Relaxed structures: amorphous Zr57Al33Hf10 oxide

A learned potential made each cell by melting and quenching, and DFT then relaxed it at 0 K.

A cell of the glass, with its volume free (Al12Hf3O64Zr20), relaxed in r2SCAN+rVV10:
99
Lattice="10.498 0 0 0 10.498 0 0 0 10.498" pbc="T T T"
Zr 6.409 6.129 0.107
O 1.537 2.476 0.16
O 3.964 9.598 0.16
O 2.024 4.955 0.267
O 6.609 8.182 0.292
O 8.594 2.892 0.408
O 6.772 0.327 0.455
Zr 0.938 6.802 0.547
O 4.451 1.984 0.616
Al 9.196 4.527 0.629
O 5.616 4.21 0.777
Al 5.617 9.557 0.775
Zr 0.289 10.191 0.905
O 8.199 5.867 1.016
Al 3.755 5.664 1.319
Al 1.686 3.594 1.519
O 2.16 0.326 1.629
O 8.764 9.356 1.602
Zr 8.131 1.115 1.749
O 0.942 8.525 1.732
O 0.043 4.454 1.84
O 2.635 6.921 1.843
Al 4.969 3.037 1.98
Zr 3.019 8.949 2.006
O 3.383 4.106 2.111
O 5.263 6.323 2.174
O 10.151 0.976 2.428
O 6.684 2.446 2.41
O 5.076 9.57 2.494
Al 8.819 8.202 2.953
O 1.793 2.646 3.147
O 9.935 6.818 3.265
Al 10.365 5.086 3.497
O 7.18 7.926 3.584
O 4.563 2.681 3.726
O 7.585 0.537 3.769
Zr 1.301 0.862 3.804
O 2.276 9.519 3.804
Al 3.024 3.792 3.935
O 1.407 4.962 4.248
Zr 5.464 6.371 4.153
Hf 6.155 9.52 4.244
O 9.595 9.253 4.26
O 6.684 4.64 4.358
O 3.868 5.322 4.404
Zr 6.439 2.476 4.499
O 9.254 4.112 4.5
O 4.759 8.289 4.974
Al 8.799 0.132 5.14
O 10.286 1.274 5.177
Zr 0.221 7.8 5.241
Al 8.061 5.323 5.265
O 2.171 7.335 5.309
O 5.404 0.607 5.585
O 2.717 0.805 5.567
O 2.831 3.465 5.747
O 9.295 6.475 5.744
Zr 3.019 9.242 5.765
O 7.993 1.611 6.02
O 6.783 6.539 6.033
O 7.467 9.455 5.974
Hf 2.361 5.42 6.081
Zr 9.718 2.94 6.263
O 5.643 3.087 6.298
O 0.934 9.444 6.254
Zr 3.83 2.075 6.761
O 8.192 4.412 6.84
O 4.226 5.969 6.783
O 0.493 4.442 6.934
Zr 6.621 0.541 7.33
O 0.468 7.165 7.348
Al 6.955 7.874 7.323
Zr 5.95 4.928 7.378
O 3.17 8.827 7.698
Zr 9.514 5.868 7.816
O 9.354 9.845 8.111
O 2.377 5.372 8.193
O 2.481 2.191 8.317
O 10.138 2.593 8.307
Zr 0.692 9.01 8.288
O 4.863 1.117 8.432
O 5.809 6.879 8.412
O 8.29 7.322 8.4
O 6.638 9.352 8.356
O 4.647 3.759 8.476
Zr 3.68 6.993 8.557
O 7.406 1.883 8.663
Hf 1.396 3.811 8.986
O 6.972 4.648 9.161
Al 8.977 1.976 9.412
O 1.943 7.598 9.627
O 1.374 10.38 9.63
Zr 5.848 2.847 9.716
O 10.169 5.096 9.685
Zr 8.251 9.148 9.805
Zr 3.035 0.98 10.027
O 10.088 8.289 10.098
O 4.324 6.328 10.313
O 9.213 0.539 10.36

A cell of the glass, with its volume free (Al12Hf4O66Zr20), relaxed in r2SCAN+rVV10:
102
Lattice="10.7045 0 0 0 10.7045 0 0 0 10.7045" pbc="T T T"
Hf 6.353 4.052 0.121
Al 0.146 9.351 0.086
O 4.451 4.81 0.449
O 6.587 0.354 0.471
O 0.024 2.539 0.628
O 0.69 7.788 0.561
O 3.536 7.857 0.684
O 6.883 5.8 0.942
O 9.372 5.944 0.861
O 9.832 10.536 0.913
O 2.976 2.076 1.151
Al 9.187 2.875 1.348
O 1.643 10.328 1.269
O 2.127 4.776 1.388
Zr 0.501 6.235 1.64
O 8.428 8.285 1.596
Zr 4.952 1.217 1.699
O 6.31 2.878 1.726
Zr 3.963 6.212 1.866
Zr 7.924 10.315 1.887
Al 8.169 5.617 2.145
O 8.874 1.507 2.417
Zr 0.202 0.517 2.529
O 4.303 10.238 2.452
O 8.729 4.027 2.583
O 2.206 7.054 2.785
Zr 2.817 9.087 2.776
O 4.9 7.556 2.931
Zr 2.476 3.337 3.021
O 6.579 0.748 3.136
O 0.732 2.279 3.338
O 10.388 7.073 3.3
O 4.234 2.251 3.399
Al 8.787 8.051 3.528
O 7.215 9.107 3.504
O 9.596 9.912 3.494
O 3.704 4.993 3.621
O 7.832 6.49 3.611
Zr 7.413 2.65 3.657
O 0.941 4.725 3.782
O 1.376 10.077 3.843
O 6.453 4.23 4.23
Hf 1.455 6.535 4.647
Al 4.994 7.811 4.634
Al 7.045 5.685 4.946
O 3.308 8.366 4.872
Zr 6.754 10.308 4.993
O 4.663 0.119 5.111
O 2.478 2.982 5.134
O 8.951 2.876 5.217
Zr 0.24 3.288 5.218
Al 4.207 5.094 5.328
O 6.589 1.767 5.429
Zr 4.328 2.066 5.432
O 5.452 6.312 5.379
O 8.915 8.234 5.369
Zr 10.499 9.841 5.43
O 0.649 7.946 5.715
O 0.314 1.175 5.814
O 5.746 8.795 5.883
O 8.529 0.118 5.97
O 0.129 5.407 6.139
O 2.757 5.782 6.076
O 4.793 3.844 6.403
O 8.017 5.717 6.388
Zr 3.864 9.695 6.605
Zr 9.694 7.081 6.831
O 1.759 9.941 6.814
Hf 8.033 1.893 6.898
O 3.462 1.15 7.12
O 0.84 3.233 7.337
Zr 1.462 1.2 7.509
O 10.162 9.181 7.495
Zr 1.624 5.193 7.73
O 6.207 2.26 7.831
O 8.791 3.533 7.962
Al 7.867 5.051 8.008
Al 1.364 8.697 8.097
Al 5.048 3.655 8.167
O 0.786 6.998 8.161
O 3.183 8.294 8.224
O 5.153 9.991 8.194
O 7.732 0.385 8.464
O 10.163 1.113 8.496
O 3.402 4.376 8.561
Al 9.253 10.246 8.581
O 8.707 6.424 8.73
O 6.329 4.75 8.799
Zr 5.888 0.797 9.241
Zr 10.277 2.98 9.407
O 1.91 1.885 9.491
O 1.297 9.934 9.486
O 0.984 4.502 9.622
Zr 4.427 8.67 9.804
O 9.273 8.981 9.822
O 4.93 2.655 9.891
O 6.292 8.039 10.004
O 4.062 0.006 10.434
Zr 2.801 3.662 10.421
O 8.355 3.279 10.535
Hf 8.13 7.4 10.489
Al 2.358 0.542 10.605

A cell of the glass, with its volume free (Al12Hf3O66Zr21), relaxed in r2SCAN+rVV10:
102
Lattice="10.767 0 0 0 10.767 0 0 0 10.767" pbc="T T T"
Zr 6.411 8.745 0.009
Hf 5.238 1.543 0.15
O 4.337 5.627 0.246
Zr 0.334 6.782 0.364
O 8.481 3.305 0.574
Zr 2.118 2.271 0.66
O 0.759 0.821 0.844
O 5.992 10.616 1.09
O 8.761 0.777 1.222
O 3.562 0.855 1.218
O 9.337 6.59 1.272
O 4.705 8.481 1.287
O 0.423 8.78 1.332
Zr 3.486 6.858 1.441
O 5.98 2.606 1.665
O 0.679 3.266 1.706
O 7.116 5.277 1.73
O 7.745 8.754 1.69
O 1.625 5.903 1.772
Al 7.468 3.556 2.154
O 3.124 3.335 2.378
Zr 10.287 1.605 2.52
Zr 4.309 10.104 2.465
Zr 7.6 10.563 2.633
Al 1.702 4.367 2.673
O 4.353 6.153 3.036
O 2.695 8.761 3.038
Al 0.952 9.132 2.977
Al 5.999 5.63 3.092
Zr 8.721 7.39 3.052
O 8.891 3.212 3.184
O 0.697 0.046 3.373
O 5.841 0.689 3.445
Zr 4.721 2.641 3.522
O 6.215 3.999 3.748
O 10.724 7.97 3.837
O 8.897 0.737 3.896
O 6.907 6.885 3.874
O 9.545 5.783 4.036
O 3.523 0.845 4.179
O 0.452 2.385 4.231
O 8.165 9.116 4.191
O 4.989 9.276 4.25
O 1.134 4.827 4.259
Zr 9.92 3.933 4.819
Al 0.365 6.515 4.751
Zr 1.619 0.882 5.095
O 3.725 3.986 5.09
Al 5.169 0.276 5.182
Zr 3.265 8.415 5.247
O 2.099 6.792 5.371
Zr 6.668 8.218 5.46
O 5.354 2.024 5.642
O 1.855 9.746 5.558
O 6.744 10.404 5.858
Zr 8.829 10.717 5.888
O 4.847 7.451 6.118
Zr 2.186 4.839 6.221
O 10.649 0.799 6.326
Al 4.971 3.574 6.309
O 10.765 5.686 6.288
O 8.796 3.934 6.445
O 7.819 6.817 6.42
O 4.455 10.216 6.674
O 0.862 3.372 6.855
O 9.233 9.058 6.876
Al 7.692 5.175 6.998
O 6.061 4.619 7.15
O 2.424 1.246 7.157
O 8.087 0.878 7.547
O 6.564 8.573 7.552
O 3.756 3.707 7.661
O 2.991 8.512 7.703
Al 4.842 8.089 7.85
Al 3.147 10.389 7.91
Hf 0.447 1.453 8.119
Zr 10.505 4.698 8.107
Zr 6.354 10.681 8.051
O 1.726 5.677 8.164
Zr 8.467 7.942 8.31
O 8.682 5.692 8.447
Al 3.255 2.261 8.536
O 4.302 6.563 8.576
Al 2.598 7.1 8.738
O 9.824 2.847 8.829
O 4.305 0.842 8.857
O 1.681 10.479 8.968
Zr 4.918 4.761 9.303
O 5.031 9.207 9.3
O 10.011 0.383 9.426
O 1.71 2.466 9.421
O 7.673 9.684 9.458
O 6.705 1.433 9.609
O 10.225 8.116 9.606
O 6.71 4.325 9.765
Hf 8.611 1.719 10.035
O 7.259 7.086 10.044
O 10.429 5.203 10.133
O 3.982 3.006 10.196
Zr 0.415 9.825 10.328
O 2.145 7.568 10.369
Zr 8.253 5.314 10.638

A cell of the glass, with its volume free (Al12Hf4O66Zr20), relaxed in r2SCAN+rVV10:
102
Lattice="10.5552 0 0 0 10.5552 0 0 0 10.5552" pbc="T T T"
O 10.062 6.87 0.006
Zr 9.88 9.018 0.041
O 4.991 0.377 0.131
O 1.068 4.487 0.056
Zr 2.647 10.112 0.086
O 3.396 6.139 0.256
Zr 8.112 6.256 0.486
Zr 2.537 3.021 0.637
O 8.699 0.003 0.737
O 3.95 8.694 0.695
O 5.887 6.873 0.935
Zr 9.086 1.943 1.165
O 4.389 3.06 1.217
O 0.836 10.139 1.173
O 1.739 7.382 1.562
O 2.967 0.915 1.779
O 6.911 2.022 1.762
O 0.567 2.224 1.78
Al 3.524 7.291 1.754
O 6.43 9.662 1.875
Hf 5.004 1.239 2.049
O 7.261 5.188 2.049
O 9.256 8.438 2.148
Al 8.195 9.871 2.412
Al 1.375 0.788 2.607
O 9.003 3.346 2.702
O 2.266 4.133 2.651
O 4.17 5.906 2.708
Al 5.914 6.17 2.67
O 10.354 5.59 2.753
Zr 0.276 7.417 2.987
O 8.993 0.784 3.08
Zr 7.078 3.481 3.154
O 4.203 8.361 3.224
Zr 0.378 3.722 3.414
Al 5.882 9.088 3.508
O 4.879 2.571 3.644
O 6.664 7.437 3.601
O 4.955 0.082 3.894
O 1.472 10.131 3.947
O 1.756 2.072 4.035
Hf 3.76 4.381 3.967
O 5.829 4.907 4.124
O 7.536 9.637 4.196
O 1.867 7.501 4.313
Zr 3.116 9.203 4.701
O 10.01 2.442 4.912
O 9.936 7.312 4.963
Zr 8.405 0.887 5.075
O 7.178 2.691 5.06
Zr 7.934 7.247 5.169
O 0.585 4.754 5.43
O 8.241 5.188 5.387
Zr 4.92 1.443 5.524
Zr 1.003 1.114 5.661
O 3.18 5.598 5.679
O 9.912 10.257 5.693
O 3.163 0.451 5.826
O 4.422 3.447 5.882
Hf 1.208 6.643 6.005
O 5.164 8.823 6.075
Zr 6.309 4.546 6.203
O 6.656 0.569 6.333
O 6.274 6.554 6.283
Zr 9.468 3.809 6.447
O 2.71 8.212 6.559
O 8.019 8.594 6.768
Al 6.502 9.503 7.023
O 9.353 1.788 7.077
O 1.936 2.447 7.087
Zr 4.445 7.119 7.102
Al 9.666 9.212 7.105
O 0.338 7.998 7.327
Zr 2.971 4.161 7.425
O 1.214 0.034 7.473
O 7.632 3.847 7.548
O 4.454 1.626 7.688
O 4.877 5.106 7.746
Al 2.738 0.983 7.999
O 2.186 6.098 8.027
Al 1.802 8.983 7.952
O 10.362 4.442 8.092
O 3.25 9.864 8.65
Al 9.273 1.161 8.694
O 6.304 9.886 8.722
O 9.46 9.964 8.717
O 5.048 7.407 8.966
Zr 5.762 1.353 9.154
Al 7.509 3.737 9.314
O 7.776 1.837 9.378
O 3.305 3.969 9.382
O 7.089 5.522 9.534
O 5.831 3.356 9.66
Al 10.36 3.768 9.676
O 1.333 8.578 9.67
O 2.499 1.468 9.771
O 10.289 2.015 9.844
Zr 4.993 5.312 9.841
Zr 1.528 6.436 10.133
O 7.857 8.182 10.387
O 8.823 4.023 10.533
Hf 5.874 8.79 10.46

A cell of the glass, with its volume free (Al10Hf4O63Zr20), relaxed in r2SCAN+rVV10:
97
Lattice="10.5195 0 0 0 10.5195 0 0 0 10.5195" pbc="T T T"
O 3.371 3.115 0.122
O 6.243 3.11 0.124
Zr 4.794 6.801 0.079
Zr 9.166 6.579 0.331
Zr 0.417 9.94 0.287
O 8.394 4.699 0.443
Zr 1.802 4.511 0.493
O 0.239 3.158 0.639
Zr 7.633 9.343 0.768
Al 9.005 3.144 1.02
O 6.759 0.693 1.136
O 1.539 8.449 1.116
O 5.297 5.321 1.279
O 9.428 0.115 1.404
O 7.467 7.338 1.368
O 4.262 0.972 1.519
Zr 4.859 3.461 1.483
Zr 3.324 9.575 1.635
O 1.69 0.352 1.823
O 4.076 7.638 1.843
O 1.83 5.567 2.149
O 9.723 6.596 2.384
O 8.406 2.658 2.504
O 2.881 3.016 2.794
Zr 1.111 7.29 2.801
O 7.508 9.436 2.911
Hf 6.042 0.615 3.038
Al 1.743 1.657 2.969
O 5.64 2.726 3.233
Hf 7.915 6.964 3.337
Zr 9.181 0.217 3.422
O 4.743 9.63 3.382
O 0.11 1.728 3.608
Al 4.406 7.844 3.638
O 2.592 8.701 3.576
O 10.249 8.959 3.725
O 7.423 4.957 3.755
O 5.919 6.979 3.79
Al 7.648 3.092 4.023
O 7.555 1.149 4.239
Hf 3.934 2.895 4.548
O 2.359 1.283 4.638
O 4.311 4.834 4.587
Al 5.949 5.377 4.621
O 1.057 6.843 4.793
O 4.863 1.06 5.016
O 9.042 3.279 5.224
O 8.663 7.264 5.226
Zr 3.386 9.992 5.199
O 4.149 7.986 5.489
Zr 0.125 2.113 5.621
O 9.714 0.149 5.7
O 6.552 3.147 5.666
Zr 10.407 8.462 5.706
O 1.26 3.959 5.89
Al 1.27 5.721 6.08
O 6.304 5.923 6.251
O 1.656 9.483 6.303
O 3.799 2.978 6.698
Al 8.033 3.332 6.739
O 6.655 0.162 7.033
Zr 5.481 1.773 7.006
Zr 4.63 6.722 7.078
O 2.728 5.723 7.164
O 0.302 6.705 7.204
Zr 7.925 6.901 7.199
O 3.919 10.476 7.226
O 1.408 1.781 7.325
Al 2.249 3.48 7.332
O 9.045 8.697 7.317
O 9.305 2.142 7.391
Hf 8.613 0.076 7.597
O 8.314 4.832 7.593
O 6.237 8.063 7.598
O 6.89 2.769 8.153
Zr 2.053 10.372 8.171
O 3.83 7.871 8.575
Zr 5.35 9.574 8.679
O 1.399 3.897 8.814
Zr 1.72 6.876 8.791
O 10.244 0.259 8.896
O 5.448 5.618 8.906
O 1.222 8.777 9.028
Zr 0.068 2.313 9.147
O 5.12 1.227 9.199
O 7.917 6.594 9.248
Zr 7.108 4.568 9.326
O 7.427 10.399 9.36
O 1.766 1.182 9.822
Al 6.884 1.555 10.007
O 8.635 2.251 10.037
O 3.453 10.023 9.984
O 3.003 5.97 10.14
O 0.471 6.008 10.158
Al 3.604 1.326 10.348
O 9.399 8.586 10.509
O 5.749 8.688 10.461

A cell of the glass, with its volume free (Al12Hf3O64Zr20), relaxed in r2SCAN+rVV10:
99
Lattice="10.5254 0 0 0 10.5254 0 0 0 10.5254" pbc="T T T"
O 9.82 3.333 0.22
O 1.383 8.644 0.202
O 1.89 1.588 0.426
Al 1.053 10.445 0.4
Hf 8.711 1.742 0.501
O 0.583 5.724 0.518
O 4.711 4.612 0.598
Hf 2.669 5.012 0.646
O 9.321 7.795 0.75
O 7.022 3.127 0.855
O 9.884 0.125 0.987
O 6.294 6.686 1.018
O 8.416 5.384 1.279
O 2.712 6.778 1.682
Al 7.906 7.201 1.73
O 5.254 10.001 1.692
Zr 0.623 7.406 1.868
Zr 3.534 8.873 1.942
Zr 5.647 1.472 2.022
O 1.695 3.943 1.994
Hf 10.116 4.334 2.04
O 2.096 10.317 2.031
O 7.817 1.024 2.166
Zr 6.623 4.807 2.162
O 7.68 8.877 2.402
Al 9.044 10.016 2.501
Zr 1.81 1.932 2.634
O 3.888 2.234 2.56
O 10.24 2.331 2.673
O 10.454 8.999 2.997
O 10.378 6.056 3.127
O 7.377 6.411 3.325
Al 6.219 9.329 3.317
O 6.217 3.057 3.4
O 8.538 4.042 3.413
O 4.561 5.189 3.41
O 4.855 8.179 3.389
O 2.28 8.185 3.7
O 5.82 0.463 3.89
Zr 8.288 2.083 4.07
Al 1.213 9.552 4.13
O 9.038 0.142 4.214
O 1.681 0.703 4.374
O 2.33 3.087 4.436
Zr 4.332 3.382 4.376
Zr 3.795 6.747 4.401
Zr 8.678 5.684 4.725
O 7.001 9.1 4.988
O 9.435 7.42 5.419
Al 5.571 0.674 5.684
Al 2.369 1.728 5.7
O 4.176 1.766 5.693
O 7.061 1.811 5.685
O 9.499 2.503 5.655
O 10.435 5.134 5.795
O 5.191 6.757 5.782
O 0.654 9.155 5.794
Zr 8.912 9.318 5.807
O 7.382 5.049 5.995
O 2.518 6.272 6.021
O 4.453 9.712 5.983
O 4.471 4.341 6.285
Al 0.055 3.559 6.516
Zr 0.672 7.012 6.489
Zr 5.958 8.346 6.547
O 2.097 0.54 7.035
O 1.737 3.076 6.974
Al 6.07 4.683 7.029
O 9.504 0.212 7.16
O 6.344 0.272 7.393
Zr 8.187 1.837 7.394
O 7.777 8.376 7.385
Al 3.461 9.82 7.447
Al 0.678 9.939 7.581
Zr 2.925 4.83 7.739
O 2.218 8.645 7.926
O 6.757 3.295 8.017
O 9.69 3.291 8.05
O 10.313 8.346 8.007
O 0.982 5.749 8.054
O 4.889 8.597 8.271
O 5.6 5.542 8.529
O 3.956 3.184 8.661
O 3.831 0.354 8.832
Zr 2.298 1.833 8.988
O 8.743 6.108 8.979
O 0.825 0.278 9.166
Zr 8.765 8.012 9.235
Zr 5.822 10.38 9.3
O 7.835 1.043 9.408
Zr 10.213 4.814 9.367
O 3.182 6.312 9.393
O 1.835 3.942 9.528
Al 2.513 7.988 9.535
Zr 5.649 3.405 9.72
Zr 5.347 7.083 9.85
O 6.856 8.641 9.877
O 5.351 1.507 10.456
O 3.959 8.467 10.517
